Relaxed structures: Cmcm Ta3N5(110) on Fd-3m MgAl2O4(111)

1 cell of Ta3N5(110) on 2 of MgAl2O4(111), with [1-10] along [1-10]; the film is strained by +4.1% and −3.9% in the plane and −0.5% along its normal. The learned potential PET-MAD placed the film on the substrate, for up to three pairs of terminations. DFT then relaxed up to 6 Å on each side of the interface, with the rest of the substrate held and the rest of the film rigid, and the same atoms of each slab alone.

The strained slab of Cmcm Ta3N5(110) alone (70 N and 42 Ta atoms), relaxed in r2SCAN+rVV10:
112
Lattice="-2.8502 4.9368 0 -8.5507 -4.9368 0 0 0 38.4" pbc="T T F"
N -8.431 -3.454 7.274
N -2.934 -0.227 7.3
N -5.344 -2.416 7.599
Ta -0.98 -0.105 7.846
N -4.118 2.775 8.046
Ta -9.459 0.956 8.058
Ta -6.236 2.822 8.061
N -10.503 -0.851 8.317
N -7.94 -0.512 8.392
N -5.734 0.833 8.566
Ta -3.782 1.034 8.734
Ta -9.098 -2.048 8.782
Ta -6.129 -1.056 9.026
N -1.58 0.944 9.326
N -7.072 -2.978 9.585
N -3.989 -1.207 9.591
N -3.768 1.252 10.846
N -9.268 -1.947 10.852
N -6.192 -0.942 11.097
Ta -1.723 1.187 11.331
Ta -7.271 -2.793 11.588
Ta -4.045 -0.93 11.584
N -8.405 -4.415 11.903
N -2.069 -0.753 11.889
N -8.716 0.889 12.161
N -6.502 2.174 12.181
Ta -9.863 -0.719 12.447
Ta -4.532 2.365 12.45
Ta -6.859 0.231 12.673
N -2.372 2.339 12.865
N -7.83 -1.596 13.109
N -4.793 0.147 13.108
N -10.009 -0.674 14.478
N -4.495 2.513 14.481
N -6.915 0.33 14.721
Ta -2.422 2.437 14.912
Ta -7.972 -1.547 15.14
Ta -4.755 0.305 15.136
N -9.114 -3.174 15.44
N -2.777 0.469 15.408
N -6.589 -2.794 15.758
N -4.373 -1.506 15.78
Ta -7.726 -4.42 16.054
Ta -2.395 -1.336 16.057
Ta -7.573 1.468 16.28
N -3.086 3.575 16.472
N -8.544 -0.36 16.715
N -5.507 1.383 16.715
N -7.873 -4.374 18.084
N -2.359 -1.187 18.088
N -7.628 1.566 18.328
Ta -3.136 3.674 18.519
Ta -8.686 -0.311 18.747
Ta -5.468 1.541 18.742
N -9.828 -1.938 19.047
N -3.491 1.706 19.015
N -7.303 -1.558 19.365
N -5.086 -0.27 19.387
Ta -8.44 -3.183 19.66
Ta -3.109 -0.1 19.663
Ta -5.436 -2.233 19.887
N -0.95 -0.125 20.078
N -9.258 0.876 20.322
N -6.22 2.619 20.321
N -8.587 -3.138 21.691
N -3.073 0.049 21.695
N -5.492 -2.135 21.934
Ta -0.999 -0.027 22.125
Ta -6.182 2.777 22.349
Ta -9.399 0.926 22.354
N -4.204 2.942 22.621
N -10.541 -0.701 22.654
N -8.017 -0.322 22.972
N -5.8 0.966 22.994
Ta -9.153 -1.947 23.267
Ta -3.822 1.137 23.27
Ta -6.15 -0.997 23.494
N -1.663 1.111 23.685
N -7.121 -2.824 23.929
N -4.084 -1.082 23.928
N -9.3 -1.902 25.298
N -3.786 1.285 25.301
N -6.206 -0.898 25.541
Ta -1.713 1.209 25.732
Ta -7.263 -2.775 25.96
Ta -4.046 -0.924 25.956
N -2.068 -0.759 26.228
N -8.405 -4.402 26.26
N -8.726 0.911 26.491
N -6.513 2.19 26.505
Ta -9.858 -0.711 26.83
Ta -4.54 2.356 26.828
Ta -6.857 0.238 27.073
N -2.373 2.349 27.312
N -7.845 -1.556 27.559
N -4.816 0.183 27.56
N -10.097 -0.522 28.82
N -4.578 2.666 28.818
N -7.003 0.491 29.091
Ta -2.452 2.485 29.383
Ta -8.027 -1.439 29.67
Ta -4.819 0.404 29.68
N -9.187 -3.02 29.94
N -2.863 0.608 29.885
N -6.656 -2.607 30.267
N -4.486 -1.346 30.343
Ta -10.544 0.471 30.353
Ta -5.206 3.548 30.352
Ta -7.61 1.547 30.567
N -3.266 3.895 30.839
N -8.701 -0.068 31.116
N -5.657 1.671 31.108
